Relaxed structures: Pm-3m SrMg(100) on P63/mmc YCuO2(11-20)

4 cells of SrMg(100) on 1 of YCuO2(11-20), with [011] along [1-100]; the film is strained by +3.1% and −4.0% in the plane and +1.1% along its normal. The learned potential PET-MAD placed the film on the substrate, for up to three pairs of terminations. DFT then relaxed up to 6 Å on each side of the interface, with the rest of the substrate held and the rest of the film rigid, and the same atoms of each slab alone.

The interface (22 Cu, 12 Mg, 44 O, 12 Sr and 22 Y atoms), relaxed in r2SCAN+rVV10:
112
Lattice="6.0948 0 0 0 11.3472 0 0 0 43.2" pbc="T T F"
O 4.213 1.042 6.668
O 4.219 4.618 6.678
Y 6.092 5.678 6.734
O 1.883 6.714 6.67
O 1.874 10.29 6.681
Y 6.092 11.343 6.737
Cu 4.247 2.83 6.774
Cu 1.859 8.502 6.777
Y 3.046 0 8.236
Y 3.046 5.668 8.237
O 0.992 1.038 8.334
O 0.99 4.637 8.335
O 5.099 6.71 8.336
O 5.1 10.308 8.339
Cu 0.941 2.838 8.375
Cu 5.145 8.509 8.38
Y 0 0.001 10.129
O 4.061 1.022 10.083
Cu 4.072 2.836 10.068
O 4.062 4.65 10.086
Y 6.094 5.674 10.128
O 2.033 6.694 10.083
Cu 2.027 8.509 10.067
O 2.033 10.323 10.084
Y 3.047 0 11.846
O 1.016 1.024 11.846
Cu 1.016 2.837 11.846
O 1.016 4.649 11.846
Y 3.047 5.674 11.846
O 5.079 6.698 11.846
Cu 5.079 8.51 11.846
O 5.079 10.323 11.846
Y 0 0 13.605
O 4.063 1.024 13.605
Cu 4.063 2.837 13.605
O 4.063 4.649 13.605
Y 0 5.674 13.605
O 2.032 6.698 13.605
Cu 2.032 8.51 13.605
O 2.032 10.323 13.605
Y 3.047 0 15.364
O 1.016 1.024 15.364
Cu 1.016 2.837 15.364
O 1.016 4.649 15.364
Y 3.047 5.674 15.364
O 5.079 6.698 15.364
Cu 5.079 8.51 15.364
O 5.079 10.323 15.364
Y 0 0 17.124
O 4.063 1.024 17.124
Cu 4.063 2.837 17.124
O 4.063 4.649 17.124
Y 0 5.674 17.124
O 2.032 6.698 17.124
Cu 2.032 8.51 17.124
O 2.032 10.323 17.124
Y 3.047 0 18.883
O 1.016 1.024 18.883
Cu 1.016 2.837 18.883
O 1.016 4.649 18.883
Y 3.047 5.674 18.883
O 5.079 6.698 18.883
Cu 5.079 8.51 18.883
O 5.079 10.323 18.883
Y -0.001 0.001 20.635
O 4.061 1.03 20.643
Cu 4.066 2.837 20.635
O 4.062 4.643 20.643
Y 0 5.673 20.635
O 2.032 6.704 20.642
Cu 2.027 8.51 20.634
O 2.032 10.316 20.642
O 1.003 1.023 22.401
O 1.003 4.652 22.402
Y 3.047 5.675 22.42
O 5.091 6.696 22.401
O 5.091 10.326 22.402
Y 3.047 11.346 22.42
Cu 0.963 2.837 22.507
Cu 5.132 8.511 22.509
Y 6.094 0.003 24.107
Y 6.094 5.674 24.107
O 4.079 0.992 24.172
O 4.079 4.684 24.173
O 2.013 6.666 24.172
O 2.012 10.357 24.173
Cu 4.189 2.838 24.265
Cu 1.902 8.511 24.267
Mg 3.046 0.001 25.636
Mg 3.046 5.676 25.636
Mg 5.545 8.512 26.048
Mg 0.535 2.839 26.052
Sr 3.161 2.839 28.129
Sr 2.921 8.512 28.129
Sr 6.088 0.001 28.186
Sr 6.089 5.677 28.186
Mg 0.069 2.839 30.223
Mg 6.012 8.513 30.225
Mg 3.041 0.002 30.308
Mg 3.041 5.676 30.308
Sr 6.088 0.002 32.386
Sr 3.041 2.839 32.386
Sr 6.088 5.676 32.386
Sr 3.041 8.513 32.386
Mg 3.037 0 34.489
Mg 6.084 2.836 34.489
Mg 3.037 5.673 34.489
Mg 6.084 8.51 34.489
Sr 3.035 2.835 36.59
Sr 6.082 5.672 36.59
Sr 3.035 8.509 36.59
Sr 6.082 11.345 36.59

The strained slab of Pm-3m SrMg(100) alone (12 Mg and 12 Sr atoms), relaxed in r2SCAN+rVV10:
24
Lattice="6.0948 0 0 0 11.3472 0 0 0 24" pbc="T T F"
Mg 3.127 -0.001 6.673
Mg 6.036 2.831 6.673
Mg 3.087 5.694 6.674
Mg 5.975 8.507 6.675
Sr 0.008 0.001 8.804
Sr 3.025 2.842 8.799
Sr 6.09 5.676 8.803
Sr 3.008 8.515 8.808
Mg 3.053 0.005 10.933
Mg 6.072 2.84 10.932
Mg 3.042 5.675 10.933
Mg 6.059 8.513 10.934
Sr 6.08 0.003 13.042
Sr 3.033 2.84 13.042
Sr 6.08 5.676 13.042
Sr 3.033 8.513 13.042
Mg 3.029 0 15.145
Mg 6.076 2.837 15.145
Mg 3.029 5.674 15.145
Mg 6.076 8.51 15.145
Sr 3.027 2.836 17.247
Sr 6.074 5.672 17.247
Sr 3.027 8.509 17.247
Sr 6.074 11.346 17.247

The interface (22 Cu, 12 Mg, 44 O, 12 Sr and 22 Y atoms), relaxed in r2SCAN+rVV10:
112
Lattice="6.0948 0 0 0 11.3472 0 0 0 44.8" pbc="T T F"
O 4.213 1.042 7.293
O 4.219 4.618 7.303
O 1.883 6.714 7.295
O 1.874 10.29 7.306
Cu 4.247 2.83 7.398
Y 6.092 5.678 7.359
Cu 1.859 8.502 7.402
Y 6.092 11.343 7.361
Y 3.046 0 8.861
Y 3.046 5.668 8.861
O 0.992 1.038 8.959
Cu 0.941 2.838 9
O 0.99 4.637 8.959
O 5.099 6.71 8.96
Cu 5.145 8.509 9.004
O 5.1 10.308 8.964
O 4.061 1.022 10.707
Cu 4.072 2.836 10.693
O 4.062 4.65 10.71
O 2.033 6.694 10.707
Cu 2.027 8.509 10.691
O 2.033 10.323 10.709
Y 0 0.001 10.753
Y 6.094 5.674 10.753
Y 3.047 0 12.47
O 1.016 1.024 12.47
Cu 1.016 2.837 12.47
O 1.016 4.649 12.47
Y 3.047 5.674 12.47
O 5.079 6.698 12.47
Cu 5.079 8.51 12.47
O 5.079 10.323 12.47
Y 0 0 14.23
O 4.063 1.024 14.23
Cu 4.063 2.837 14.23
O 4.063 4.649 14.23
Y 0 5.674 14.23
O 2.032 6.698 14.23
Cu 2.032 8.51 14.23
O 2.032 10.323 14.23
Y 3.047 0 15.989
O 1.016 1.024 15.989
Cu 1.016 2.837 15.989
O 1.016 4.649 15.989
Y 3.047 5.674 15.989
O 5.079 6.698 15.989
Cu 5.079 8.51 15.989
O 5.079 10.323 15.989
Y 0 0 17.748
O 4.063 1.024 17.748
Cu 4.063 2.837 17.748
O 4.063 4.649 17.748
Y 0 5.674 17.748
O 2.032 6.698 17.748
Cu 2.032 8.51 17.748
O 2.032 10.323 17.748
Y 3.047 0 19.508
O 1.016 1.024 19.508
Cu 1.016 2.837 19.508
O 1.016 4.649 19.508
Y 3.047 5.674 19.508
O 5.079 6.698 19.508
Cu 5.079 8.51 19.508
O 5.079 10.323 19.508
Y 6.094 5.672 21.244
Y 0.001 11.346 21.243
O 4.062 1.027 21.273
Cu 4.056 2.836 21.281
O 4.059 4.646 21.273
O 2.032 6.702 21.27
Cu 2.037 8.51 21.278
O 2.035 10.318 21.269
O 1.017 1.019 23.008
O 1.018 4.637 22.998
O 5.085 6.692 23.016
O 5.084 10.312 23.005
Cu 1.013 2.828 23.097
Y 3.044 5.679 23.071
Cu 5.092 8.502 23.101
Y 3.051 11.341 23.071
Y 6.092 5.637 24.665
Y 0.003 11.337 24.665
O 4.128 1.002 24.784
Cu 4.056 2.825 24.763
O 4.11 4.65 24.775
O 1.955 6.676 24.786
Cu 2.034 8.499 24.757
O 1.973 10.322 24.776
Sr 3.039 5.647 26.808
Sr 3.05 11.325 26.808
Sr 5.989 2.808 27.315
Sr 0.113 8.481 27.295
Mg 6.081 5.649 29.112
Mg 6.091 11.313 29.112
Mg 2.949 2.81 29.233
Mg 3.156 8.483 29.224
Sr 3.042 5.646 31.309
Sr 3.045 11.318 31.309
Sr 6.053 2.808 31.38
Sr 0.04 8.481 31.378
Mg 3.045 2.808 33.5
Mg 6.092 5.644 33.5
Mg 3.045 8.481 33.5
Mg 6.092 11.318 33.5
Sr 6.087 2.802 35.617
Sr 3.04 5.639 35.617
Sr 6.087 8.476 35.617
Sr 3.04 11.313 35.617
Mg 3.041 2.802 37.693
Mg 6.088 5.638 37.693
Mg 3.041 8.475 37.693
Mg 6.088 11.312 37.693

The strained slab of Pm-3m SrMg(100) alone (12 Mg and 12 Sr atoms), relaxed in r2SCAN+rVV10:
24
Lattice="6.0948 0 0 0 11.3472 0 0 0 24" pbc="T T F"
Sr 6.089 2.797 6.749
Sr 3.047 5.639 6.75
Sr 6.091 8.479 6.756
Sr 3.042 11.31 6.755
Mg 3.043 2.803 8.85
Mg 0.003 5.639 8.846
Mg 6.085 11.316 8.85
Mg 3.051 8.471 8.85
Sr 3.046 5.636 10.95
Sr 6.092 8.475 10.947
Sr 3.039 11.311 10.95
Sr 6.089 2.804 10.951
Mg 3.043 2.804 13.058
Mg 6.09 5.641 13.058
Mg 3.043 8.477 13.058
Mg 6.09 11.314 13.058
Sr 6.085 2.799 15.174
Sr 3.038 5.635 15.174
Sr 6.085 8.472 15.174
Sr 3.038 11.309 15.174
Mg 3.039 2.798 17.251
Mg 6.086 5.635 17.251
Mg 3.039 8.471 17.251
Mg 6.086 11.308 17.251
